Relaxed structures: amorphous Si64Al18Y18 oxynitride with 14% N

A learned potential made each cell by melting and quenching, and DFT then relaxed it at 0 K.

A cell of the glass, with its volume free (Al6N9O54Si24Y7), relaxed in r2SCAN+rVV10:
100
Lattice="10.8481 0 0 0 10.8481 0 0 0 10.8481" pbc="T T T"
O 1.925 2.853 0.011
Si 2.28 10.102 0.031
O 1.108 0.363 0.135
N 1.597 8.591 0.176
O 4.17 7.676 0.271
O 9.636 8.457 0.349
O 6.924 8.163 0.376
O 3.856 4.296 0.503
Si 8.317 7.319 0.469
O 6.157 3.196 0.598
Al 7.056 1.552 0.748
O 5.62 0.612 0.825
O 6.01 5.817 0.796
Si 5.591 7.413 0.939
Si 0.294 7.979 0.998
O 0.399 6.396 1.056
Si 5.326 4.456 1.246
Si 2.733 3.32 1.349
O 3.261 10.319 1.347
N 9.543 4.126 1.519
Si 9.768 2.424 1.663
Si 4.371 0.587 1.832
O 8.416 1.54 1.758
O 8.393 6.658 1.906
Al 0.203 5.036 2.107
N 3.579 2.071 2.236
Y 3.018 8.074 2.251
N 1.869 4.312 2.417
O 5.312 7.709 2.533
O 0.516 8.509 2.537
O 0.102 1.939 2.611
O 5.159 4.33 2.813
Al 8.572 5.176 2.799
O 4.918 10.812 3.212
O 7.667 3.844 3.403
O 10.153 5.571 3.645
O 3.52 6.161 3.642
Al 4.564 2.929 3.671
Si 2.54 4.869 3.913
Al 5.225 6.78 4.038
Si 0.046 8.989 4.05
O 9.271 9.155 4.078
Y 1.445 1.468 4.176
O 3.105 8.982 4.168
O 6.879 6.178 4.34
O 0.781 10.355 4.367
Si 5.747 0.35 4.545
N 5.898 2.042 4.548
O 3.247 3.569 4.617
O 7.187 10.518 4.558
Si 7.338 2.976 4.705
O 1.343 5.276 4.886
O 8.667 2.137 5.034
O 0.274 7.697 5.009
Si 10.788 6.101 5.173
Si 8.451 9.849 5.275
N 4.925 7.654 5.613
Si 3.867 8.999 5.566
Si 7.488 5.638 5.725
O 4.809 10.462 5.697
O 7.146 4.069 5.933
O 9.114 5.949 5.853
N 0.346 2.132 6.052
O 9.411 10.833 6.134
Si 9.615 1.612 6.236
O 7.911 8.797 6.415
O 2.861 1.464 6.855
O 0.416 6.097 6.895
O 3.107 9.156 6.997
O 6.871 6.375 7.068
Si 5.406 7.206 7.16
Si 1.5 2.2 7.262
O 1.884 3.814 7.641
O 8.936 2.04 7.668
Si 7.197 9.338 7.841
Y 4.344 0.231 7.913
N 6.884 0.109 7.999
O 4.251 6.456 8.007
Y 9.316 6.867 7.976
O 5.763 8.571 8.011
Si 0.892 5.069 8.069
O 0.029 8.328 8.646
Si 8.16 0.993 8.679
O 0.929 1.698 8.718
O 10.3 4.709 8.704
Y 2.332 8.016 8.76
Y 3.785 4.57 8.946
O 8.256 8.633 8.871
O 4.648 2.252 9.134
O 6.064 4.404 9.14
O 1.891 5.828 9.09
O 9.332 0.133 9.428
Al 9.749 9.336 9.52
O 3.095 10.154 9.497
Si 6.028 2.9 9.651
N 7.483 2.058 9.842
Y 8.856 4.09 10.146
O 8.581 6.288 10.088
Si 0.815 1.784 10.302
O 10.228 2.287 10.846

A cell of the glass, with its volume free (Al7N9O54Si24Y6), relaxed in r2SCAN+rVV10:
100
Lattice="10.8639 0 0 0 10.8639 0 0 0 10.8639" pbc="T T T"
Si 1.217 4.146 0.084
Si 0.352 8.582 0.159
Al 8.621 4.181 0.405
O 1.915 8.885 0.569
N 1.844 2.71 0.768
N 9.019 6.04 0.754
O 3.578 6.874 0.842
O 5.614 3.413 0.931
O 6.153 6.409 1.04
O 5.619 9.608 0.958
O 3.526 0.586 1.161
O 1.546 5.172 1.374
O 0.087 0.237 1.497
N 10.139 8.49 1.485
O 8.107 2.962 1.551
Si 6.569 2.727 1.992
Si 2.865 5.968 1.969
Si 9.169 7.165 1.982
O 5.917 1.175 2.244
Y 3.396 8.908 2.172
Si 10.15 10.009 2.319
Al 2.421 3.369 2.481
Si 6.22 6.939 2.541
Si 4.279 0.986 2.576
O 7.696 7.72 2.561
N 3.697 4.742 2.74
O 8.674 10.47 2.678
Y 6.701 9.921 2.908
O 2.234 7.097 2.982
O 5.227 8.107 3.046
O 3.431 2.147 3.23
O 6.177 3.312 3.435
O 9.706 6.565 3.463
O 4.253 10.525 3.558
O 1.122 3.79 3.684
Si 5.087 4.47 3.71
O 6.066 5.783 3.65
O 0.21 9.7 3.683
Y 0.873 6.134 4.407
O 0.388 1.334 4.544
Al 8.645 6.414 4.928
Si 10.799 10.701 4.92
Si 0.821 2.819 4.968
O 6.67 10.79 5.022
O 8.328 2.064 5.231
O 4.635 4.052 5.226
O 8.308 4.758 5.16
O 7.406 7.544 5.336
O 9.277 10.509 5.358
O 1.968 7.8 5.582
Si 7.992 0.564 5.731
O 2.205 2.777 5.833
O 10.499 3.543 5.79
O 2.531 5.396 5.756
Si 8.827 3.459 5.927
Y 4.748 10.216 5.992
Si 3.281 3.962 6.076
O 9.98 6.777 6.108
O 4.845 7.478 6.089
O 0.847 10.233 6.168
Al 3.265 6.873 6.475
Si 6.403 7.439 6.588
Si 1.499 8.883 6.693
O 4.538 0.964 7.244
O 6.419 9.006 7.251
O 2.933 9.287 7.328
N 7.894 0.45 7.448
N 8.345 3.429 7.536
O 3.691 4.022 7.626
O 6.87 6.277 7.612
Si 9.938 7.444 7.598
O 0.576 8.068 7.763
O 8.902 8.655 7.801
Si 7.704 9.727 8.058
O 3.139 6.543 8.185
Al 7.877 5.017 8.337
Si 7.953 1.966 8.432
O 9.473 6.211 8.699
Si 4.927 1.36 8.777
Si 3.364 5.067 8.813
N 6.389 2.138 9.015
Y 2.778 9.482 9.494
O 4.802 10.626 9.468
O 9.04 1.69 9.582
O 7.272 9.66 9.635
O 2.08 4.683 9.681
O 4.746 5.14 9.73
N 4.049 2.381 9.813
O 4.955 8.16 9.797
O 2.088 0.63 9.855
O 0.072 9.68 9.88
O 7.414 4.471 9.952
Al 5.667 3.486 10.075
Si 5.766 9.525 10.241
Si 10.112 5.947 10.321
O 0.392 7.081 10.337
Y 10.814 0.962 10.428
N 10.448 4.263 10.502
Al 4.987 6.628 10.686
Si 2.945 1.658 10.814

A cell of the glass, with its volume free (Al7N8O55Si23Y7), relaxed in r2SCAN+rVV10:
100
Lattice="10.7508 0 0 0 10.7508 0 0 0 10.7508" pbc="T T T"
Si 10.323 6.576 0.035
Y 9.886 1.161 0.194
N 1.22 2.06 0.218
Si 1.27 8.817 0.336
O 2.833 9.241 0.308
O 3.786 1.186 0.443
O 3.817 6.434 0.513
O 5.294 9.705 0.635
O 5.406 3.983 0.678
O 1.821 4.657 0.964
Si 6.834 10.208 0.989
Al 5.399 2.174 1.086
Si 6.68 4.932 1.077
Al 3.8 10.371 1.298
Si 1.13 3.249 1.395
Si 2.955 5.667 1.597
O 6.584 0.92 1.747
O 10.272 3.292 1.729
O 7.707 3.832 1.674
O 10.395 6.373 1.663
O 6.53 6.3 1.896
N 0.656 8.806 1.91
O 7.313 9.243 2.215
O 10.45 0.629 2.331
O 2.152 6.701 2.592
Si 0.645 7.215 2.586
O 4.582 2.343 2.691
Si 8.949 3.583 2.707
O 3.789 4.811 2.672
O 1.897 2.862 2.854
Al 6.783 7.713 2.939
Si 0.067 9.971 2.941
O 3.386 10.417 2.972
Si 3.484 3.339 3.261
O 9.18 4.99 3.453
Y 7.696 0.431 3.745
O 9.447 9.49 3.72
N 8.76 2.303 3.751
O 5.505 8.467 3.893
O 0.164 7.407 4.136
N 8.03 7.254 4.217
O 1.096 10.212 4.216
Si 2.737 10.281 4.422
Y 0.113 1.806 4.546
Si 9.435 8.082 4.577
Si 8.305 5.627 4.663
O 3.368 3.567 4.856
O 7.235 4.607 5.229
O 3.264 8.893 5.187
O 6.535 1.206 5.39
Si 4.917 8.551 5.359
O 2.818 0.685 5.527
O 10.464 3.604 5.529
O 9.384 0.684 5.841
O 9.422 5.929 5.868
O 4.999 7.085 6.044
Y 8.191 2.853 6.084
O 1.489 5.228 6.129
O 9.742 8.488 6.106
Si 2.68 4.096 6.211
O 5.595 9.694 6.346
Y 1.496 7.676 6.524
Si 10.567 4.91 6.617
Si 6.036 0.512 6.771
O 2.14 2.799 6.964
Al 3.065 1.349 7.136
O 3.882 4.846 7.051
O 4.764 1.27 7.442
Si 4.384 6.387 7.373
Al 9.298 7.323 7.404
Al 9.056 10.657 7.408
O 0.08 6.451 7.641
O 1.235 9.48 7.599
O 9.688 4.027 7.701
N 7.403 0.728 7.84
O 3.215 7.392 7.896
O 7.103 3.387 8.169
O 8.138 6.237 8.184
O 8.885 8.989 8.283
O 10.308 0.655 8.473
N 5.374 6.125 8.671
Si 0.902 10.55 8.695
O 2.301 0.744 8.803
Si 7.303 1.948 9.054
Y 5.121 3.912 9.115
Al 8.76 4.353 9.156
Si 6.902 6.537 9.181
O 3.281 3.051 9.407
O 8.639 2.57 9.829
N 6.747 8.074 9.771
Si 8.235 8.865 9.843
Y 4.455 7.961 9.986
O 6.047 1.945 10.072
O 9.959 5.193 10.133
Si 2.638 1.83 10.155
O 0.56 10.013 10.223
O 7.273 5.256 10.263
O 1.03 7.347 10.445
O 9.278 7.786 10.517
N 8.107 10.357 10.628

A cell of the glass, with its volume free (Al6N9O54Si24Y7), relaxed in r2SCAN+rVV10:
100
Lattice="10.7781 0 0 0 10.7781 0 0 0 10.7781" pbc="T T T"
O 1.049 7.81 0.308
O 8.549 9.83 0.303
O 6.024 9.612 0.555
O 2.163 10.252 0.637
Si 6.491 2.492 0.916
Al 3.498 0.884 0.968
Si 0.708 1.955 0.979
O 3.303 6.629 1.138
O 7.678 1.476 1.185
O 4.941 2.057 1.267
O 10.512 3.216 1.301
Si 7.425 9.202 1.266
O 9.326 5.495 1.426
N 1.199 5.375 1.536
O 10.654 0.696 1.622
O 2.245 2.123 1.558
O 6.897 3.885 1.62
Si 1.751 6.977 1.598
O 7.473 7.612 1.615
Y 3.568 4.335 1.708
Si 10.594 4.634 2.124
Al 8.952 0.903 2.194
Si 8.554 6.6 2.401
O 3.583 10.632 2.429
O 7.866 10.133 2.611
O 1.752 7.965 2.827
Y 1.431 10.034 2.855
Si 6.55 4.338 3.121
O 5.152 5.162 3.052
N 9.667 7.45 3.202
O 7.585 5.637 3.399
N 5.591 9.164 3.589
O 10.338 4.357 3.685
O 9.289 1.54 3.782
Si 4.313 10.22 3.794
O 6.566 3.038 4.043
Si 7.013 9.865 4.032
O 10.19 9.954 4.009
O 2.939 4.071 4.081
O 4.41 0.907 4.516
Y 5.891 6.836 4.465
Si 9.587 8.469 4.456
O 1.107 0.927 4.559
Si 10.276 0.701 4.731
O 3.154 9.416 4.71
O 3.599 6.723 4.793
O 7.908 8.756 4.888
O 6.922 0.341 5.018
Al 5.882 1.798 5.049
Si 10.729 4.679 5.232
Si 2.784 5.294 5.169
O 1.223 5.707 5.209
Y 2.688 2.279 5.52
Si 3.569 8.15 5.677
O 5.781 5.236 5.83
O 10.293 8.211 5.846
O 0.431 3.269 5.95
O 9.615 5.381 6.129
O 9.698 0.516 6.23
O 5.104 8.301 6.202
N 4.928 2.51 6.434
Si 4.955 4.199 6.725
N 3.235 4.614 6.689
O 2.476 7.886 6.779
Al 9.843 6.936 6.882
Y 6.902 9.331 7.146
O 8.16 7.353 7.389
O 7.308 0.972 7.484
Si 8.909 0.817 7.629
Al 0.257 2.899 7.69
O 1.841 1.916 7.761
O 0.4 6.991 8.086
O 5.543 4.173 8.249
O 9.653 2.053 8.287
Si 1.93 7.548 8.252
Al 2.439 4.709 8.396
O 8.842 10.088 8.4
Y 5.5 1.734 8.495
O 0.674 4.352 8.574
O 5.469 10.225 8.736
Si 7.891 6.981 9.008
O 2.092 8.993 8.973
O 6.661 8.114 9.144
N 2.691 6.333 9.176
Si 2.359 2.021 9.33
O 3.053 3.472 9.489
N 7.712 5.416 9.463
Si 6.243 4.652 9.682
N 9.233 7.651 9.782
Si 9.373 9.304 9.774
O 3.556 1.058 9.888
Si 5.543 9.074 9.862
O 0.021 9.979 9.996
O 6.477 2.977 10.113
Y 10.536 5.855 10.073
O 4.308 8.123 10.13
O 0.964 1.852 10.159
Si 3.937 6.547 10.363
Si 1.409 9.297 10.392
N 5.005 5.303 10.627

A cell of the glass, with its volume free (Al7N9O54Si24Y6), relaxed in r2SCAN+rVV10:
100
Lattice="10.969 0 0 0 10.969 0 0 0 10.969" pbc="T T T"
O 8.774 8.719 0.154
Al 9.554 5.053 0.287
O 4.514 3.748 0.398
O 4.824 9.452 0.439
Y 6.61 4.85 0.546
N 1.233 9.35 0.884
O 2.967 0.295 1.022
O 10.928 4.231 0.952
O 10.694 7.087 0.971
O 7.083 2.783 1.282
O 2.572 6.866 1.311
Si 1.165 7.723 1.333
O 8.455 5.789 1.464
Y 8.215 10.508 1.642
O 6.749 8.822 1.653
Si 2.223 10.195 2.017
Si 5.233 9.341 2.222
O 5.489 0.022 2.416
Y 3.807 3.743 2.356
Si 10.95 3.679 2.471
O 5.599 5.106 2.56
N 3.471 9.108 2.631
O 10.034 2.361 2.675
Si 7.084 2.572 2.831
O 1.512 2.929 2.754
O 9.865 9.395 2.777
Si 2.861 7.531 2.878
Y 9.506 7.012 2.98
O 1.194 7.762 3.007
N 1.234 0.011 3.186
O 7.825 1.197 3.309
O 3.398 1.497 3.302
O 5.541 2.393 3.453
Si 4.879 0.909 3.622
N 10.627 4.956 3.568
Si 1.803 1.542 3.676
O 7.551 3.86 3.722
O 3.542 6.462 3.796
O 5.662 8.823 3.815
Si 6.515 5.108 3.9
Si 10.847 10.102 3.933
Al 9.326 1.719 4.148
O 7.496 6.423 4.1
O 9.951 0.235 4.667
O 2.969 4.071 4.874
O 4.945 0.091 5.005
Si 10.226 4.461 5.118
O 0.373 9.152 5.132
O 5.565 5.045 5.19
Al 3.91 5.502 5.177
O 8.924 8.144 5.207
Si 5.233 9.44 5.231
O 1.722 1.879 5.267
N 9.495 2.926 5.431
Si 8.124 6.811 5.593
O 9.214 5.572 5.85
O 3.873 8.744 5.845
Si 2.011 3.344 5.983
N 0.519 4.088 6.35
Al 10.109 8.922 6.348
O 6.378 9.185 6.344
O 3.247 6.223 6.648
Si 10.292 2.875 6.916
O 7.222 6.729 6.872
Si 3.5 7.828 7.125
O 10.411 7.465 7.316
O 2.854 3.507 7.445
O 0.004 1.571 7.561
O 9.861 10.148 7.576
O 2.032 8.189 7.685
O 9.223 3.481 8.008
Al 2.549 5.186 8.012
Si 6.161 8.907 7.951
Y 8.372 5.543 8.238
N 4.838 7.769 8.184
Si 0.716 7.393 8.28
O 5.782 10.43 8.42
Si 10.313 0.397 8.517
O 1.115 5.876 8.625
O 6.239 5.161 9.045
O 7.249 8.389 9.016
N 6.604 2.122 9.108
O 3.812 5.477 9.198
Al 8.336 2.589 9.331
Y 4.68 3.189 9.302
Si 5.169 6.437 9.268
O 9.202 1.095 9.451
O 0.507 0.01 9.604
Si 6.216 0.559 9.558
N 0.343 8.295 9.69
O 2.811 9.862 9.743
O 9.487 6.361 9.943
O 4.62 0.872 10.117
Si 1.239 9.674 10.16
O 8.447 4.072 10.307
Si 9.941 7.785 10.565
O 5.794 7.005 10.689
O 7.024 10.648 10.692
Al 6.8 8.667 10.765
Si 3.835 10.581 10.78

A cell of the glass, with its volume free (Al6N9O54Si24Y7), relaxed in r2SCAN+rVV10:
100
Lattice="10.9637 0 0 0 10.9637 0 0 0 10.9637" pbc="T T T"
Y 8.537 7.289 0.008
Si 1.469 1.615 0.317
O 1.649 5.197 0.279
O 1.37 9.068 0.266
O 7.065 8.838 0.542
Y 8.143 10.746 0.476
N 8.812 1.945 0.582
N 0.436 2.9 0.764
N 4.018 8.703 0.807
O 4.643 2.238 0.927
O 6.789 3.662 0.869
Al 5.591 7.986 0.904
Si 9.843 2.976 1.401
O 9.36 4.54 1.478
Si 5.387 3.457 1.627
O 4.589 4.903 1.6
O 2.309 1.118 1.655
Si 1.5 5.593 1.843
O 2.754 6.686 2.166
N 0.207 6.531 2.279
O 8.586 7.259 2.39
O 8.631 10.174 2.518
Si 4.22 6.103 2.613
Y 1.145 8.458 2.576
O 0.405 10.595 2.587
Al 9.593 5.758 2.729
O 5.378 7.248 2.755
O 1.854 4.38 2.926
Si 1.763 0.408 2.968
O 9.867 2.369 2.98
O 5.533 3.18 3.22
Si 8.586 8.685 3.261
O 2.728 10.161 3.56
O 4.691 0.819 4.038
Y 9.934 0.253 4.142
O 3.928 5.52 4.1
O 7.279 8.736 4.17
N 10.032 8.826 4.188
O 1.343 1.243 4.316
Si 9.263 3.083 4.348
Si 2.664 4.516 4.319
N 9.328 4.78 4.288
Si 4.806 2.392 4.394
Al 5.81 7.947 4.462
O 7.794 2.417 4.616
O 3.293 3.053 4.723
Si 3.88 10.531 4.733
O 4.679 9.181 4.999
O 10.096 2.303 5.517
O 1.789 5.08 5.538
O 5.941 6.697 5.679
Si 9.978 8.131 5.719
Si 1.62 0.933 5.946
O 5.419 2.659 5.867
Si 9.1 5.335 5.873
O 8.886 6.939 5.874
O 0.517 7.448 5.942
N 3.15 0.217 6.147
Al 7.152 2.858 6.195
O 0.404 10.807 6.206
Si 0.923 5.999 6.556
N 8.067 4.365 6.796
O 10.534 5.13 6.759
O 1.474 2.2 6.938
O 4.185 4.934 6.915
Si 5.142 6.205 6.95
O 9.587 9.216 6.883
Y 3.537 2.967 7.228
O 4.171 7.477 7.444
O 7.24 1.766 7.535
Si 10.482 10.387 7.57
Y 10.163 2.84 7.739
O 1.757 6.295 7.907
Y 3.989 10.122 8.061
O 9.8 0.722 8.159
O 6.078 5.856 8.36
O 6.06 10.446 8.399
Al 7.827 5.131 8.464
Si 6.292 1.051 8.592
O 4.704 1.651 8.642
Si 3.027 7.033 8.553
O 0.442 9.687 8.725
O 8.675 6.442 9.138
O 0.282 4.04 9.152
O 2.766 8.484 9.187
O 8.028 3.715 9.486
O 3.73 6.134 9.664
O 5.021 3.97 9.815
Si 5.227 5.559 9.842
O 3.179 10.74 9.99
O 6.795 1.413 10.13
Al 4.17 2.451 10.243
N 2.365 2.601 10.163
Si 0.231 9.877 10.332
Si 1.154 3.837 10.462
O 0.475 0.453 10.719
Si 7.631 2.778 10.733
Si 2.991 9.286 10.7
O 9.735 9.316 10.769
O 6.066 6.468 10.904
